Relaxed point defects in BaSr2O3 (P-3m1)

Each is one defect in a periodic cell, named by the atoms that it adds and removes. Nearby atoms may have rearranged, and its site needn't be the most stable one. Unless it was free, the lattice is the bulk crystal's, which may come from another functional.

As in place of one O atom (AsBa9O26Sr18, charge +3), loosely relaxed in r2SCAN:
54
Lattice="-11.1941 0 0 -5.5971 -9.6944 0 -5.5971 3.2315 9.1947" pbc="T T T"
Ba -9.349 -9.69 0.007
Ba -3.769 -6.393 0.008
Ba -5.657 -3.292 0.019
Ba -7.459 -6.508 0.051
Ba -11.232 0.001 0.066
Ba -13.17 -9.475 0.517
O -7.504 -8.712 1.637
O -11.154 -2.191 1.608
O -3.754 -2.178 1.565
O -11.13 -8.548 1.703
O -13.044 -5.398 1.709
O -9.25 -5.373 1.724
O -5.658 -5.327 1.741
O -7.483 -2.119 1.675
O -15.06 -8.513 1.786
Sr -13.049 -1.232 2.952
Sr -9.401 -7.586 3.113
Sr -14.883 -4.289 3.068
Sr -11.15 -4.341 3.132
Sr -7.469 -4.17 3.064
Sr -5.582 -1.101 3.113
Sr -16.78 -7.545 3.214
Sr -13.068 -7.406 3.233
Sr -9.388 -1.138 3.171
O -5.625 -3.133 4.532
O -11.144 -0.115 4.511
O -3.9 -0.038 4.48
O -14.941 -6.407 4.643
O -9.281 -3.289 4.615
O -13.067 -3.179 4.587
O -7.496 0.072 4.569
O -11.104 -6.468 4.652
O -18.338 -6.776 5.235
Sr -13.155 0.29 5.718
Sr -16.585 -4.995 5.942
Sr -9.302 1.023 5.964
Sr -5.674 1.028 5.966
Sr -12.995 -5.385 6.091
Sr -9.235 -5.307 6.14
Sr -11.133 -2.295 6.083
Sr -14.951 -2.218 6.068
Sr -7.485 -2.085 6.053
As -17.945 -7.195 7.003
O -11.1 -4.421 7.532
O -14.893 -4.312 7.53
O -18.726 -4.025 7.547
O -13.055 -1.279 7.536
O -16.712 -1.002 7.466
O -9.405 -0.97 7.487
O -14.076 2.094 7.484
O -7.47 2.154 7.519
Ba -7.454 -0.049 9.11
Ba -16.797 -3.191 9.179
Ba -14.88 -0.017 9.176

As in place of one O atom (AsBa9O26Sr18, atomic moments summing to 0.6 μB), relaxed in r2SCAN:
54
Lattice="-11.1941 0 0 -5.5971 -9.6944 0 -5.5971 3.2315 9.1947" pbc="T T T"
Ba -13.235 -9.629 0.178
Ba -5.593 -3.439 0.177
Ba -3.544 0.064 0.181
O -13.051 -5.395 1.645
O -9.331 -5.393 1.649
O -11.191 -2.159 1.642
O -11.191 -8.58 1.684
O -7.497 -2.184 1.658
O -3.693 -2.183 1.658
O -14.97 -8.588 1.773
O -7.406 -8.583 1.779
O -5.594 -5.471 1.792
Sr -13.038 -7.494 3.134
Sr -9.346 -7.497 3.134
Sr -14.864 -4.322 3.123
Sr -11.194 -4.324 3.114
Sr -7.516 -4.322 3.124
Sr -13.018 -1.132 3.126
Sr -9.366 -1.132 3.126
Sr -5.595 -1.078 3.075
Sr -16.788 -7.543 3.209
O -5.594 -3.159 4.513
O -7.431 -0.021 4.536
O -3.763 -0.026 4.532
O -11.19 -6.457 4.59
O -14.863 -6.422 4.583
O -7.52 -6.423 4.58
O -13.043 -3.241 4.579
O -9.34 -3.244 4.578
O -11.193 -0.096 4.577
Sr -16.788 -5.171 5.897
Sr -13.206 0.962 5.926
Sr -9.182 0.963 5.927
Sr -14.921 -2.158 6.033
Sr -7.464 -2.158 6.03
Sr -5.594 1.071 6.027
Sr -13.07 -5.395 6.068
Sr -9.311 -5.398 6.069
Sr -11.192 -2.163 6.075
O -18.702 -4.236 7.48
O -14.872 -4.237 7.477
O -16.792 -1.082 7.469
O -13.091 -1.127 7.49
O -9.293 -1.12 7.49
O -14.958 2.132 7.496
O -7.431 2.133 7.494
O -11.189 -4.328 7.562
As -11.19 2.207 7.573
Ba -16.784 -3.304 9.121
Ba -14.919 -0.027 9.139
Ba -7.463 -0.025 9.143
Ba -13.058 -3.242 9.185
Ba -9.325 -3.241 9.186
Ba -16.789 3.217 9.187

As in place of one O atom (AsBa9O26Sr18, charge +2, atomic moments summing to 0.6 μB), loosely relaxed in r2SCAN:
54
Lattice="-11.1941 0 0 -5.5971 -9.6944 0 -5.5971 3.2315 9.1947" pbc="T T T"
Ba -5.625 -3.376 0.125
Ba -11.262 0.03 0.117
Ba -3.698 0.017 0.083
Ba -7.594 0.211 0.671
O -9.317 -5.304 1.587
O -11.181 -2.173 1.634
O -3.741 -2.186 1.625
O -7.472 -8.677 1.653
O -11.118 -8.535 1.732
O -13.062 -5.423 1.694
O -5.628 -5.373 1.704
O -7.503 -2.151 1.711
O -15.167 -8.5 1.78
Sr -13.056 -1.212 3.039
Sr -9.364 -7.496 3.131
Sr -14.882 -4.317 3.103
Sr -11.181 -4.337 3.122
Sr -7.523 -4.302 3.111
Sr -5.579 -1.126 3.117
Sr -16.843 -7.482 3.194
Sr -13.09 -7.392 3.23
Sr -9.423 -1.162 3.196
O -7.523 -6.423 4.539
O -5.609 -3.157 4.537
O -7.52 0.033 4.54
O -3.872 -0.046 4.527
O -11.176 -6.491 4.649
O -14.935 -6.423 4.637
O -9.336 -3.272 4.62
O -13.062 -3.236 4.559
O -11.193 -0.121 4.553
Sr -13.155 0.687 5.701
Sr -16.756 -5.109 5.891
Sr -5.757 0.985 5.923
Sr -7.503 -2.135 6.043
Sr -9.319 0.999 5.967
Sr -13.039 -5.395 6.105
Sr -9.201 -5.367 6.078
Sr -14.944 -2.189 6.061
Sr -11.2 -2.241 6.086
O -14.932 -4.32 7.49
O -18.684 -4.154 7.462
O -13.091 -1.171 7.455
O -16.755 -0.996 7.465
O -9.367 -1.031 7.492
O -7.469 2.113 7.491
As -11.808 2.331 7.526
O -11.15 -4.403 7.56
O -13.636 2.151 7.616
Ba -16.806 -3.249 9.137
Ba -7.453 -0.039 9.133
Ba -13.089 -3.243 9.178
Ba -9.34 -3.218 9.166
Ba -14.868 0.023 9.158

Cu in place of one Sr atom (Ba9CuO27Sr17, charge -1), loosely relaxed in r2SCAN:
54
Lattice="-11.1941 0 0 -5.5971 -9.6944 0 -5.5971 3.2315 9.1947" pbc="T T T"
Ba -11.186 -6.47 0.002
Ba -1.871 -3.226 0.001
Ba -7.419 -6.488 0.129
Ba -14.984 -6.43 0.099
Ba -11.24 0.001 0.065
O -7.669 -8.731 1.526
O -5.595 -5.111 1.532
O -14.953 -8.589 1.709
O -11.254 -8.62 1.679
O -13.065 -5.378 1.691
O -9.327 -5.368 1.693
O -11.16 -2.176 1.677
O -7.462 -2.122 1.661
O -3.716 -2.145 1.676
Cu -16.2 -8.556 3.129
Sr -9.29 -7.531 3.124
Sr -7.405 -4.397 3.133
Sr -14.953 -4.335 3.139
Sr -11.21 -4.325 3.144
Sr -9.217 -1.257 3.136
Sr -5.576 -1.074 3.133
Sr -13.08 -1.05 3.09
Sr -13.076 -7.515 3.174
O -11.203 -6.461 4.61
O -13.035 -3.19 4.599
O -9.344 -3.221 4.611
O -5.607 -3.229 4.593
O -7.454 -0.017 4.605
O -3.732 0.023 4.582
O -11.21 0.052 4.561
O -14.759 -6.363 4.718
O -7.652 -6.346 4.701
Sr -16.795 -5.442 5.937
Sr -9.325 1.131 5.99
Sr -13.048 1.167 5.957
Sr -13.042 -5.334 6.104
Sr -9.366 -5.337 6.095
Sr -14.903 -2.155 6.051
Sr -7.463 -2.166 6.086
Sr -11.201 -2.123 6.082
Sr -5.596 1.091 6.068
O -11.269 2.215 7.411
O -14.919 -4.256 7.537
O -16.794 -1.075 7.512
O -13.06 -1.067 7.481
O -9.326 -1.046 7.51
O -7.466 2.147 7.535
O -14.962 2.158 7.545
O -18.671 -4.263 7.572
O -11.196 -4.242 7.569
Ba -15 -6.462 9.138
Ba -14.906 -0.022 9.144
Ba -11.217 0.087 9.122
Ba -18.703 -6.424 9.16

Cu in place of one Sr atom (Ba9CuO27Sr17, charge +1, atomic moments summing to 1.8 μB), relaxed in r2SCAN:
54
Lattice="-11.1941 0 0 -5.5971 -9.6944 0 -5.5971 3.2315 9.1947" pbc="T T T"
Ba -11.197 -6.43 0.035
Ba -16.791 -9.625 0.128
Ba -14.918 -6.491 0.076
Ba -7.468 -6.491 0.079
O -7.645 -8.698 1.548
O -14.745 -8.696 1.551
O -11.193 -8.576 1.702
O -13.092 -5.365 1.68
O -9.299 -5.366 1.676
O -7.418 -2.194 1.676
O -3.776 -2.188 1.677
O -11.194 -2.136 1.677
O -5.596 -5.594 1.95
Sr -13.076 -7.56 3.091
Sr -9.31 -7.559 3.092
Sr -11.193 -4.286 3.136
Sr -7.517 -4.192 3.149
Sr -5.598 -1.052 3.143
Sr -13.024 -1.008 3.136
Sr -9.364 -1.009 3.134
Sr -14.873 -4.189 3.151
Cu -16.789 -6.749 3.416
O -18.364 -6.512 4.424
O -15.214 -6.516 4.423
O -11.195 -6.437 4.6
O -13.076 -3.263 4.617
O -9.311 -3.265 4.617
O -16.794 -3.227 4.626
O -7.486 0.026 4.583
O -3.71 0.026 4.582
O -11.193 -0.167 4.687
Sr -13.001 1.04 6.001
Sr -9.388 1.041 6.003
Sr -13.004 -5.36 6.127
Sr -9.387 -5.358 6.126
Sr -16.788 -5.285 6.136
Sr -11.193 -2.183 6.082
Sr -14.919 -2.11 6.082
Sr -7.471 -2.111 6.085
Sr -5.597 1.106 6.056
O -18.672 -4.312 7.518
O -14.909 -4.305 7.521
O -11.197 -4.34 7.513
O -16.792 -1.067 7.531
O -11.197 2.077 7.475
O -14.894 2.184 7.453
O -7.491 2.183 7.454
O -13.053 -1.094 7.553
O -9.335 -1.093 7.552
Ba -11.194 -0.004 9.139
Ba -14.927 0.057 9.169
Ba -7.461 0.055 9.168
Ba -13.025 3.195 9.165
Ba -9.365 3.195 9.161

Cu in place of one Sr atom (Ba9CuO27Sr17, charge +3), loosely relaxed in r2SCAN:
54
Lattice="-11.1941 0 0 -5.5971 -9.6944 0 -5.5971 3.2315 9.1947" pbc="T T T"
Ba -7.4 -6.444 0.035
Ba -3.786 -6.444 0.038
Ba -13.086 -3.284 0.007
Ba -9.296 -3.283 0.007
O -5.595 -5.158 1.522
O -11.188 -8.545 1.706
O -13.101 -5.482 1.683
O -9.281 -5.484 1.682
O -11.19 -2.159 1.676
O -7.532 -2.042 1.665
O -3.656 -2.043 1.664
O -17.531 -8.361 2.091
O -16.066 -8.365 2.082
Sr -14.983 -4.269 3.056
Sr -11.19 -4.309 3.106
Sr -7.399 -4.268 3.059
Sr -5.594 -1.062 3.088
Sr -12.967 -7.498 3.184
Sr -9.411 -7.497 3.186
Sr -12.983 -1.175 3.218
Sr -9.398 -1.174 3.217
Cu -16.79 -7.254 3.461
O -18.268 -6.589 4.388
O -15.312 -6.592 4.384
O -11.191 -6.493 4.553
O -13.07 -3.294 4.573
O -9.313 -3.293 4.573
O -5.594 -3.207 4.582
O -7.515 0.064 4.554
O -3.671 0.062 4.554
O -11.19 -0.218 4.8
Sr -16.789 -5.303 6.047
Sr -12.993 0.997 5.995
Sr -9.387 0.998 5.995
Sr -5.592 1.003 6.03
Sr -13.025 -5.335 6.077
Sr -9.355 -5.337 6.074
Sr -14.914 -2.161 6.059
Sr -11.192 -2.231 6.121
Sr -7.466 -2.162 6.059
O -11.19 -4.453 7.511
O -18.704 -4.339 7.491
O -14.874 -4.337 7.491
O -16.787 -1.05 7.488
O -14.887 2.181 7.5
O -7.491 2.182 7.498
O -11.19 2.288 7.54
O -13.046 -1.164 7.587
O -9.337 -1.166 7.587
Ba -5.593 3.048 8.984
Ba -18.604 -6.474 9.084
Ba -14.969 -6.475 9.083
Ba -11.19 0.059 9.15
Ba -16.788 -3.208 9.157

Cu in place of one Sr atom (Ba9CuO27Sr17, atomic moments summing to 0.9 μB), relaxed in r2SCAN:
54
Lattice="-11.1941 0 0 -5.5971 -9.6944 0 -5.5971 3.2315 9.1947" pbc="T T T"
Ba -11.196 -6.431 0.037
Ba -16.794 -9.637 0.123
Ba -14.938 -6.5 0.119
Ba -7.447 -6.503 0.113
O -14.724 -8.734 1.518
O -7.667 -8.732 1.52
O -11.192 -8.582 1.69
O -13.076 -5.367 1.672
O -9.309 -5.369 1.67
O -7.426 -2.193 1.671
O -3.77 -2.186 1.675
O -11.193 -2.148 1.678
O -5.597 -5.487 1.93
Sr -13.094 -7.566 3.093
Sr -9.295 -7.563 3.099
Sr -11.192 -4.289 3.14
Sr -14.875 -4.2 3.15
Sr -5.601 -1.053 3.134
Sr -13.018 -1.005 3.129
Sr -9.367 -1.004 3.13
Sr -7.515 -4.2 3.155
Cu -16.791 -6.582 3.521
O -18.492 -6.462 4.454
O -15.088 -6.462 4.452
O -11.198 -6.444 4.589
O -13.069 -3.256 4.611
O -9.321 -3.256 4.615
O -16.789 -3.206 4.64
O -7.484 0.013 4.582
O -3.711 0.009 4.577
O -11.194 -0.202 4.701
Sr -12.991 1.061 5.967
Sr -9.4 1.063 5.97
Sr -5.594 1.113 6.047
Sr -13.027 -5.374 6.103
Sr -9.362 -5.378 6.097
Sr -16.792 -5.275 6.137
Sr -11.197 -2.2 6.095
Sr -14.903 -2.12 6.092
Sr -7.483 -2.122 6.089
O -11.197 2.056 7.432
O -11.191 -4.364 7.525
O -18.666 -4.31 7.525
O -14.919 -4.306 7.525
O -16.793 -1.061 7.521
O -14.902 2.163 7.454
O -7.483 2.162 7.451
O -13.063 -1.102 7.567
O -9.324 -1.107 7.562
Ba -9.377 3.18 9.148
Ba -14.927 0.044 9.165
Ba -11.19 -0.029 9.154
Ba -7.466 0.045 9.167
Ba -13.008 3.181 9.153

Cu in place of one Sr atom (Ba9CuO27Sr17, charge +2, atomic moments summing to 2.7 μB), relaxed in r2SCAN:
54
Lattice="-11.1941 0 0 -5.5971 -9.6944 0 -5.5971 3.2315 9.1947" pbc="T T T"
Ba -11.194 -6.416 0.049
Ba -16.79 -9.632 0.092
Ba -14.907 -6.489 0.065
Ba -7.481 -6.486 0.063
O -14.727 -8.726 1.535
O -7.661 -8.725 1.534
O -11.195 -8.57 1.702
O -13.101 -5.362 1.687
O -9.288 -5.362 1.686
O -7.424 -2.189 1.684
O -3.77 -2.184 1.683
O -11.195 -2.122 1.671
O -5.596 -5.616 1.952
Sr -13.072 -7.555 3.092
Sr -9.315 -7.556 3.092
Sr -11.193 -4.286 3.129
Sr -13.034 -1.022 3.128
Sr -9.355 -1.024 3.126
Sr -5.597 -1.049 3.141
Sr -14.874 -4.188 3.15
Sr -7.515 -4.19 3.151
Cu -16.789 -6.709 3.442
O -18.362 -6.523 4.419
O -15.216 -6.525 4.421
O -11.195 -6.44 4.585
O -13.078 -3.257 4.608
O -9.311 -3.26 4.61
O -16.792 -3.225 4.627
O -14.898 0.031 4.591
O -7.492 0.03 4.589
O -11.194 -0.178 4.687
Sr -13.015 1.042 6.009
Sr -9.372 1.041 6.011
Sr -13.006 -5.357 6.12
Sr -9.38 -5.36 6.118
Sr -16.793 -5.259 6.142
Sr -11.196 -2.2 6.085
Sr -14.915 -2.113 6.085
Sr -7.473 -2.113 6.084
Sr -5.597 1.11 6.057
O -18.671 -4.309 7.524
O -14.912 -4.305 7.523
O -11.193 -4.334 7.516
O -16.792 -1.058 7.525
O -11.196 2.088 7.477
O -14.885 2.178 7.459
O -7.502 2.181 7.459
O -13.047 -1.087 7.553
O -9.341 -1.093 7.554
Ba -11.194 -0.022 9.163
Ba -14.928 0.051 9.172
Ba -7.461 0.051 9.17
Ba -13.013 3.197 9.166
Ba -9.377 3.198 9.169

C in place of one O atom (Ba9CO26Sr18, charge -2), loosely relaxed in r2SCAN:
54
Lattice="-11.1941 0 0 -5.5971 -9.6944 0 -5.5971 3.2315 9.1947" pbc="T T T"
Ba -14.934 -6.471 0.024
Ba -7.457 -6.473 0.02
Ba -11.197 0.004 0.02
O -13.054 -5.379 1.64
O -9.334 -5.379 1.639
O -11.194 -2.158 1.641
O -11.192 -8.547 1.745
O -7.525 -2.194 1.745
O -3.673 -2.19 1.744
O -14.99 -8.571 1.817
O -7.399 -8.569 1.811
O -5.601 -5.451 1.807
Sr -5.597 -1.079 3.022
Sr -13.063 -7.547 3.125
Sr -9.324 -7.544 3.127
Sr -14.929 -4.311 3.128
Sr -11.193 -4.312 3.093
Sr -7.462 -4.314 3.13
Sr -13.063 -1.07 3.124
Sr -9.328 -1.07 3.128
Sr -16.794 -7.541 3.189
O -14.882 -6.434 4.634
O -11.194 -6.429 4.58
O -7.506 -6.436 4.635
O -13.031 -3.244 4.578
O -9.359 -3.249 4.579
O -5.598 -3.209 4.571
O -11.198 -0.048 4.637
O -7.447 -0.01 4.569
O -3.746 -0.011 4.569
Sr -16.792 -5.368 6.041
Sr -9.339 -5.385 6.047
Sr -14.934 -2.157 6.034
Sr -7.459 -2.157 6.029
Sr -13.082 1.066 6.048
Sr -9.309 1.062 6.043
Sr -5.597 1.068 6.029
Sr -13.049 -5.383 6.05
Sr -11.192 -2.173 6.052
O -11.191 -4.313 7.549
O -18.707 -4.226 7.474
O -14.875 -4.233 7.474
O -13.104 -1.16 7.472
O -9.282 -1.16 7.471
O -16.797 -1.079 7.525
O -15.024 2.146 7.464
O -7.367 2.149 7.462
C -11.191 2.164 7.783
Ba -14.866 -6.452 9.142
Ba -18.717 -6.449 9.137
Ba -16.788 -3.307 9.15
Ba -11.191 -0.056 9.143
Ba -14.877 0.024 9.145
Ba -7.513 0.028 9.149

C in place of one O atom (Ba9CO26Sr18, atomic moments summing to 1 μB), loosely relaxed in r2SCAN:
54
Lattice="-11.1941 0 0 -5.5971 -9.6944 0 -5.5971 3.2315 9.1947" pbc="T T T"
Ba -13.087 -9.677 0.045
Ba -9.301 -9.679 0.042
Ba -14.92 -6.481 -0.001
Ba -5.594 -3.381 0.09
O -14.928 -8.632 1.686
O -11.193 -8.599 1.671
O -7.464 -8.631 1.686
O -13.061 -5.384 1.664
O -9.327 -5.384 1.663
O -11.193 -2.154 1.673
O -7.472 -2.169 1.688
O -3.724 -2.164 1.689
O -5.6 -5.455 1.757
Sr -13.053 -7.528 3.131
Sr -9.337 -7.525 3.134
Sr -14.901 -4.316 3.136
Sr -11.193 -4.308 3.128
Sr -7.489 -4.316 3.138
Sr -13.051 -1.09 3.131
Sr -9.336 -1.091 3.131
Sr -5.6 -1.076 3.114
Sr -16.792 -7.549 3.164
O -14.9 -6.452 4.586
O -11.196 -6.459 4.59
O -7.487 -6.456 4.588
O -13.054 -3.234 4.589
O -9.336 -3.233 4.593
O -5.596 -3.184 4.561
O -11.195 -0.015 4.618
O -7.467 0.01 4.593
O -3.729 0.007 4.589
Sr -16.791 -5.276 5.976
Sr -7.466 -2.15 6.048
Sr -14.922 -2.149 6.049
Sr -13.119 1.045 6.02
Sr -9.272 1.048 6.02
Sr -5.595 1.082 6.049
Sr -13.066 -5.384 6.059
Sr -9.324 -5.385 6.057
Sr -11.196 -2.158 6.063
O -18.67 -4.273 7.504
O -14.913 -4.272 7.504
O -11.193 -4.312 7.536
O -16.793 -1.069 7.506
O -13.075 -1.095 7.512
O -9.314 -1.093 7.509
O -14.934 2.154 7.51
O -7.455 2.154 7.508
C -11.197 2.169 7.574
Ba -13.065 -3.252 9.193
Ba -16.792 -3.231 9.17
Ba -14.916 0.003 9.181
Ba -7.473 0.004 9.182
Ba -16.794 3.223 9.194

C in place of one O atom (Ba9CO26Sr18, charge +2), loosely relaxed in r2SCAN:
54
Lattice="-11.1941 0 0 -5.5971 -9.6944 0 -5.5971 3.2315 9.1947" pbc="T T T"
Ba -9.28 -3.21 0.006
Ba -5.639 -3.246 0.037
Ba -3.756 -0.014 0.009
Ba -5.71 -9.637 0.144
Ba -13.12 -9.406 0.464
O -9.338 -5.269 1.57
O -5.655 -5.314 1.643
O -11.196 -2.169 1.616
O -11.129 -8.561 1.745
O -7.478 -8.643 1.665
O -13.074 -5.438 1.696
O -3.751 -2.184 1.662
O -7.503 -2.111 1.679
O -15.104 -8.539 1.784
Sr -9.363 -7.517 3.124
Sr -14.942 -4.321 3.135
Sr -11.221 -4.315 3.111
Sr -7.492 -4.296 3.107
Sr -13.086 -1.188 3.053
Sr -5.595 -1.119 3.124
Sr -16.825 -7.479 3.151
Sr -13.107 -7.434 3.208
Sr -9.384 -1.119 3.156
O -11.166 -0.101 4.53
O -14.964 -6.458 4.64
O -11.182 -6.485 4.649
O -7.523 -6.463 4.58
O -9.348 -3.268 4.61
O -5.641 -3.263 4.603
O -13.074 -3.236 4.563
O -7.507 -0.004 4.576
O -3.832 -0.035 4.564
Sr -13.048 0.781 5.697
Sr -5.773 0.974 5.931
Sr -16.856 -5.309 6.034
Sr -9.305 -5.279 5.994
Sr -9.347 1.013 5.992
Sr -13.071 -5.399 6.091
Sr -14.963 -2.198 6.061
Sr -11.218 -2.207 6.064
Sr -7.495 -2.167 6.06
O -11.16 -4.396 7.533
O -18.718 -4.263 7.506
O -14.962 -4.349 7.523
O -13.101 -1.133 7.458
O -9.367 -1.054 7.488
O -16.768 -1.011 7.493
O -7.452 2.112 7.496
O -12.992 2.093 7.631
C -11.704 2.173 7.606
Ba -16.805 -3.206 9.152
Ba -13.093 -3.222 9.158
Ba -9.376 -3.174 9.173
Ba -7.478 -0.026 9.15

C in place of one O atom (Ba9CO26Sr18, charge +4), loosely relaxed in r2SCAN:
54
Lattice="-11.1941 0 0 -5.5971 -9.6944 0 -5.5971 3.2315 9.1947" pbc="T T T"
Ba -14.917 -6.498 0.013
Ba -11.161 -6.485 0.024
Ba -9.3 -3.26 0.023
Ba -11.167 0.003 0.017
Ba -5.569 -3.3 0.062
Ba -3.664 -0.002 0.063
Ba -7.44 -0.014 0.801
O -7.444 -8.689 1.567
O -9.368 -5.365 1.562
O -5.519 -5.373 1.565
O -11.059 -8.588 1.732
O -13.049 -5.441 1.661
O -7.426 -2.288 1.735
O -3.74 -2.152 1.674
O -11.146 -2.139 1.662
O -14.985 -8.587 1.76
Sr -16.787 -7.548 3.118
Sr -9.303 -7.538 3.126
Sr -14.862 -4.304 3.093
Sr -11.229 -4.291 3.071
Sr -7.46 -4.339 3.124
Sr -13.033 -1.137 3.096
Sr -13.046 -7.418 3.216
Sr -9.429 -1.158 3.219
Sr -5.456 -1.164 3.23
O -7.464 -6.465 4.541
O -14.917 -6.515 4.631
O -11.195 -6.504 4.612
O -16.787 -3.252 4.624
O -13.043 -3.245 4.57
O -9.299 -3.22 4.616
O -14.909 0.002 4.629
O -11.149 0.015 4.636
O -7.425 -0.032 4.589
Sr -16.645 -5.328 5.876
Sr -9.513 -5.289 5.851
Sr -13.04 0.928 5.878
Sr -7.436 -2.087 5.979
Sr -9.18 0.986 5.963
Sr -5.655 1.008 5.973
Sr -13.061 -5.386 6.1
Sr -14.888 -2.179 6.1
Sr -11.201 -2.159 6.102
C -18.63 -6.461 7.293
O -18.685 -5.156 7.494
O -14.972 -4.374 7.512
O -11.161 -4.335 7.504
O -16.785 -1.086 7.49
O -9.283 -1.091 7.493
O -13.035 -1.008 7.514
O -7.429 2.11 7.493
O -14.182 2.603 7.504
Ba -13.043 -3.244 9.159
Ba -18.638 -0.02 9.169

C in place of one O atom (Ba9CO26Sr18, charge -1, atomic moments summing to 0.5 μB), loosely relaxed in r2SCAN:
54
Lattice="-11.1941 0 0 -5.5971 -9.6944 0 -5.5971 3.2315 9.1947" pbc="T T T"
Ba -14.916 -6.486 0.007
Ba -7.463 -6.485 0.007
Ba -5.589 -3.334 0.017
Ba -11.192 -0.014 0.001
O -13.046 -5.389 1.65
O -9.335 -5.391 1.644
O -11.19 -2.151 1.65
O -11.186 -8.576 1.739
O -7.5 -2.198 1.7
O -3.691 -2.191 1.701
O -14.959 -8.58 1.756
O -7.421 -8.576 1.752
O -5.598 -5.429 1.769
Sr -13.053 -7.544 3.122
Sr -9.321 -7.541 3.124
Sr -14.915 -4.316 3.125
Sr -11.184 -4.325 3.104
Sr -7.472 -4.319 3.129
Sr -13.05 -1.085 3.117
Sr -9.329 -1.091 3.118
Sr -5.598 -1.081 3.055
Sr -16.79 -7.544 3.166
O -14.896 -6.441 4.609
O -11.188 -6.444 4.586
O -7.484 -6.445 4.615
O -13.034 -3.242 4.575
O -9.347 -3.242 4.581
O -5.594 -3.188 4.568
O -11.19 -0.036 4.611
O -7.47 -0.004 4.573
O -3.723 -0.007 4.573
Sr -13.052 -5.395 6.043
Sr -9.327 -5.392 6.043
Sr -16.787 -5.327 6.013
Sr -14.918 -2.157 6.03
Sr -11.189 -2.17 6.046
Sr -7.462 -2.152 6.03
Sr -13.083 1.049 6.021
Sr -9.297 1.05 6.022
Sr -5.599 1.063 6.022
O -11.19 -4.318 7.538
O -18.719 -4.232 7.478
O -14.852 -4.237 7.479
O -16.784 -1.098 7.506
O -13.073 -1.109 7.497
O -9.309 -1.104 7.498
O -14.978 2.12 7.472
O -7.408 2.123 7.475
C -11.193 2.276 7.734
Ba -16.788 -3.357 9.144
Ba -14.916 -0.028 9.162
Ba -7.459 -0.029 9.161
Ba -13.127 3.21 9.172
Ba -9.248 3.207 9.173

C in place of one O atom (Ba9CO26Sr18, charge +1, atomic moments summing to 0.5 μB), loosely relaxed in r2SCAN:
54
Lattice="-11.1941 0 0 -5.5971 -9.6944 0 -5.5971 3.2315 9.1947" pbc="T T T"
Ba -5.717 -3.251 0.014
Ba -5.731 -9.628 0.15
Ba -13.142 -9.423 0.368
O -9.334 -5.253 1.551
O -11.189 -2.155 1.602
O -7.468 -8.636 1.709
O -11.163 -8.544 1.738
O -13.072 -5.419 1.673
O -5.653 -5.382 1.7
O -3.749 -2.188 1.666
O -15.102 -8.536 1.802
O -7.52 -2.12 1.752
Sr -9.365 -7.526 3.11
Sr -14.963 -4.319 3.129
Sr -11.222 -4.306 3.081
Sr -7.488 -4.293 3.11
Sr -13.104 -1.165 3.065
Sr -5.606 -1.113 3.092
Sr -16.829 -7.473 3.164
Sr -13.116 -7.449 3.175
Sr -9.382 -1.102 3.154
O -13.069 -3.241 4.545
O -11.179 -6.474 4.63
O -7.552 -6.467 4.599
O -14.944 -6.448 4.634
O -9.356 -3.271 4.598
O -5.642 -3.222 4.589
O -11.172 -0.102 4.558
O -7.498 0.011 4.575
O -3.814 -0.008 4.57
Sr -13.028 0.846 5.743
Sr -5.768 0.984 5.926
Sr -16.873 -5.334 6.049
Sr -9.321 -5.269 5.989
Sr -14.962 -2.196 6.048
Sr -7.503 -2.153 6.046
Sr -9.354 1.028 6.01
Sr -13.072 -5.392 6.068
Sr -11.224 -2.209 6.052
O -13.101 -1.224 7.444
O -11.16 -4.401 7.534
O -14.943 -4.321 7.502
O -18.752 -4.224 7.493
O -9.365 -1.071 7.489
O -16.765 -1.002 7.495
O -7.411 2.123 7.478
C -11.559 2.235 7.672
O -12.886 1.85 7.809
Ba -16.806 -3.221 9.139
Ba -7.494 -0.016 9.146
Ba -9.386 3.193 9.146
Ba -13.114 -3.244 9.168
Ba -9.395 -3.164 9.184
Ba -14.846 0.059 9.154

C in place of one O atom (Ba9CO26Sr18, charge +3, atomic moments summing to 0.5 μB), loosely relaxed in r2SCAN:
54
Lattice="-11.1941 0 0 -5.5971 -9.6944 0 -5.5971 3.2315 9.1947" pbc="T T T"
Ba -5.566 -3.307 0.052
Ba -3.659 0.001 0.063
Ba -7.396 -0.037 0.768
O -7.425 -8.694 1.552
O -9.384 -5.358 1.551
O -5.51 -5.383 1.558
O -11.038 -8.566 1.744
O -13.05 -5.435 1.662
O -7.425 -2.319 1.739
O -3.74 -2.157 1.683
O -11.149 -2.147 1.668
O -14.976 -8.589 1.753
Sr -16.784 -7.55 3.089
Sr -9.29 -7.534 3.102
Sr -14.88 -4.33 3.11
Sr -11.216 -4.303 3.087
Sr -7.454 -4.348 3.103
Sr -13.027 -1.103 3.1
Sr -13.042 -7.435 3.205
Sr -5.459 -1.156 3.227
Sr -9.413 -1.144 3.199
O -7.449 -6.477 4.393
O -14.931 -6.515 4.641
O -11.186 -6.501 4.616
O -16.794 -3.255 4.634
O -13.051 -3.233 4.569
O -9.292 -3.222 4.614
O -14.908 0.006 4.639
O -11.153 0.022 4.643
O -7.417 -0.03 4.58
Sr -16.742 -5.372 5.911
Sr -9.448 -5.319 5.878
Sr -13.047 1.022 5.909
Sr -7.437 -2.092 5.985
Sr -9.181 0.989 5.964
Sr -5.639 1.02 5.984
Sr -13.065 -5.378 6.073
Sr -14.89 -2.185 6.1
Sr -11.2 -2.162 6.084
C -18.68 -6.462 7.328
O -14.968 -4.378 7.507
O -11.176 -4.328 7.489
O -16.789 -1.081 7.494
O -9.277 -1.089 7.494
O -13.03 -1.021 7.503
O -7.431 2.115 7.491
O -18.73 -5.108 7.631
O -14.282 2.598 7.626
Ba -20.489 -3.299 9.171
Ba -16.765 -3.269 9.187
Ba -13.045 -3.237 9.177
Ba -18.632 -0.013 9.19
Ba -14.876 -0.004 9.187
Ba -16.718 3.225 9.18
